Relaxed point defects in HgCdTeSe (R3m)

Each is one defect in a periodic cell, named by the atoms that it adds and removes. Nearby atoms may have rearranged, and its site needn't be the most stable one. Unless it was free, the lattice is the bulk crystal's, which may come from another functional.

Na in place of one Cd atom (Cd11Hg12NaSe12Te12, charge +1), relaxed in r2SCAN:
48
Lattice="-9.0019 2.5986 -7.334 -2.2505 -9.0951 -7.334 -11.2523 1.2993 7.334" pbc="T T T"
Se -11.242 -6.456 -12.143
Cd -11.25 -3.953 -11.181
Te -4.519 -7.803 -8.397
Te -6.654 -3.888 -8.401
Te -15.941 -3.769 -8.418
Te -11.353 -4.054 -8.323
Te -9.078 -0.231 -8.091
Hg -18.205 -5.233 -7.519
Hg -8.918 -5.023 -7.298
Hg -4.535 -5.287 -7.217
Hg -13.845 -5.053 -7.208
Hg -11.409 -1.537 -7.156
Hg -15.579 -1.275 -7.158
Na -11.317 -6.511 -5.467
Se -18.118 -5.117 -4.811
Se -8.938 -5.159 -4.665
Se -4.425 -5.156 -4.578
Se -13.652 -5.13 -4.594
Se -6.711 -1.254 -4.575
Se -13.508 2.664 -4.592
Se -20.234 -1.254 -4.502
Se -11.245 -1.277 -4.509
Se -15.751 -1.182 -4.534
Cd -8.95 -2.622 -3.998
Cd -15.902 -6.385 -3.937
Cd -6.717 -6.395 -3.945
Cd -17.959 -2.608 -3.905
Cd -13.518 -2.581 -3.901
Cd -4.475 -2.557 -3.872
Cd -11.23 1.38 -3.939
Cd -6.792 1.367 -3.926
Cd -15.654 1.355 -3.61
Te -11.294 -7.058 -1.946
Te -8.905 -2.769 -1.071
Te -6.652 1.393 -1.05
Te -13.519 -2.712 -1.027
Te -4.43 -2.602 -1.007
Te -11.283 1.408 -1.023
Hg -8.969 -0.049 -0.823
Te -15.548 1.174 -0.819
Hg -17.897 -0.01 0.054
Hg -4.484 -0.037 0.071
Hg -13.272 -0.189 0.165
Hg -11.221 -3.369 0.279
Se -13.443 0.033 2.813
Se -9.026 0.212 3.509
Cd -11.339 -1.31 3.804
Hg -11.225 1.201 7.081

Na in place of one Cd atom (Cd23Hg24NaSe24Te24, charge -1), relaxed in r2SCAN:
96
Lattice="13.5028 7.7958 0 13.5028 -7.7958 0 -4.5009 5.1972 -14.6679" pbc="T T T"
Hg 6.674 1.343 -14.66
Hg 4.5 5.097 -14.665
Hg 22.486 5.204 -14.664
Hg 2.327 1.336 -14.649
Se 9.006 -2.61 -11.976
Se 2.235 1.292 -11.967
Se 6.763 1.284 -11.974
Se 11.248 1.286 -11.988
Se 15.765 1.302 -11.999
Se -0.004 5.187 -11.995
Se 4.501 5.198 -11.972
Se 8.996 5.175 -12.017
Se 13.499 5.185 -11.98
Se 18.012 5.189 -11.994
Se 6.754 9.093 -11.991
Se 11.247 9.087 -11.98
Cd 13.51 -0.003 -11.261
Cd 8.997 7.772 -11.255
Cd 4.499 -0.005 -11.241
Cd 9.004 -0.015 -11.196
Cd -2.251 3.891 -11.199
Cd 2.247 3.897 -11.223
Cd 6.749 3.886 -11.229
Cd 11.243 3.886 -11.236
Cd 15.761 3.896 -11.232
Cd 20.257 3.89 -11.204
Cd 4.506 7.795 -11.231
Cd 13.491 7.783 -11.219
Te 11.206 -3.899 -8.356
Te 8.992 -0.056 -8.355
Te 4.481 -0.003 -8.402
Te 13.522 0.004 -8.423
Te 18.021 0.007 -8.38
Te 2.227 3.894 -8.373
Te 6.752 3.865 -8.378
Te 11.242 3.87 -8.385
Te 15.775 3.896 -8.379
Te 20.285 3.906 -8.361
Te 8.998 7.757 -8.415
Te 13.485 7.796 -8.369
Hg 15.765 -1.289 -7.352
Hg 13.518 2.596 -7.355
Hg 6.694 -1.29 -7.259
Hg 11.3 -1.285 -7.299
Hg 9.001 2.543 -7.333
Hg 22.488 2.521 -7.267
Hg -0.041 2.611 -7.327
Hg 4.483 2.592 -7.338
Hg 18.039 2.61 -7.319
Hg 6.755 6.468 -7.34
Hg 11.243 6.47 -7.338
Hg 15.743 6.499 -7.333
Se 20.258 -1.357 -4.657
Se 15.818 -1.278 -4.665
Se 11.428 -1.208 -4.667
Se 4.468 2.617 -4.655
Se 13.56 2.634 -4.668
Se 11.26 6.441 -4.657
Se 15.718 6.512 -4.652
Se 13.493 -5.195 -4.641
Se 6.623 -1.231 -4.634
Se 22.507 2.429 -4.641
Se 9.01 2.572 -4.646
Se 18.03 2.602 -4.636
Na 9.04 -2.593 -4.178
Cd 13.57 -2.567 -3.925
Cd 18.014 -2.609 -3.881
Cd 20.267 1.234 -3.892
Cd 24.75 1.241 -3.903
Cd 2.23 1.309 -3.89
Cd 6.709 1.309 -3.906
Cd 11.323 1.327 -3.925
Cd 15.787 1.313 -3.893
Cd 9.008 5.158 -3.896
Cd 13.508 5.201 -3.878
Cd 17.967 5.224 -3.893
Te 8.995 -2.611 -1.129
Te 13.479 -2.627 -1.064
Te 11.22 1.283 -1.063
Te 17.995 -2.611 -1.032
Te 2.25 1.285 -1.039
Te 6.77 1.282 -1.044
Te 15.743 1.289 -1.041
Te 20.249 1.311 -1.033
Te 24.76 1.317 -1.043
Te 9.004 5.197 -1.047
Te 13.499 5.193 -1.029
Te 18.018 5.169 -1.038
Hg 13.473 -0.024 -0.052
Hg 15.721 -3.898 -0.013
Hg 4.514 -0.018 -0.026
Hg 18.012 0.001 -0.01
Hg 22.513 0.011 -0.024
Hg 6.757 3.875 -0.024
Hg 11.249 3.864 -0.016
Hg 15.764 3.9 -0.004

One interstitial H atom (Cd12HHg12Se12Te12, charge +1), loosely relaxed in r2SCAN:
49
Lattice="-9.0019 2.5986 -7.334 -2.2505 -9.0951 -7.334 -11.2523 1.2993 7.334" pbc="T T T"
H -11.278 -6.495 -13.155
Se -11.258 -6.499 -11.663
Cd -11.248 -3.75 -11.15
Te -4.598 -7.726 -8.395
Te -15.755 -3.889 -8.364
Te -6.734 -3.89 -8.373
Te -8.99 -0.14 -8.396
Te -11.248 -3.899 -8.328
Hg -17.981 -5.258 -7.341
Hg -13.53 -5.191 -7.324
Hg -8.98 -5.186 -7.342
Hg -15.765 -1.308 -7.314
Hg -11.329 -1.303 -7.299
Se -18 -5.179 -4.666
Se -8.968 -5.183 -4.662
Se -20.231 -1.318 -4.665
Se -13.491 -5.208 -4.64
Se -4.503 -5.184 -4.635
Se -15.741 -1.297 -4.639
Se -11.245 -1.321 -4.629
Se -6.737 -1.314 -4.631
Se -13.518 2.61 -4.627
Cd -11.209 -6.478 -3.951
Cd -15.765 -6.477 -3.924
Cd -6.752 -6.489 -3.87
Cd -17.979 -2.593 -3.883
Cd -13.509 -2.62 -3.913
Cd -8.993 -2.612 -3.872
Cd -4.475 -2.591 -3.9
Cd -15.776 1.297 -3.911
Cd -11.399 1.213 -3.809
Cd -6.614 1.224 -3.818
Te -11.153 -6.442 -1.089
Te -13.5 -2.563 -1.059
Te -15.721 1.281 -1.057
Te -8.995 -2.611 -1.032
Te -4.514 -2.602 -1.048
Te -11.239 1.301 -0.993
Te -6.747 1.302 -0.996
Hg -11.293 -3.852 -0.005
Hg -15.719 -3.836 0.024
Hg -4.532 -0.056 0.037
Hg -17.931 -0.007 0.032
Hg -13.491 0.005 0.042
Hg -9.003 -0.034 0.008
Se -13.479 0.007 2.716
Se -9.003 0.008 2.693
Cd -11.235 -1.333 3.408
Hg -11.256 1.28 6.423
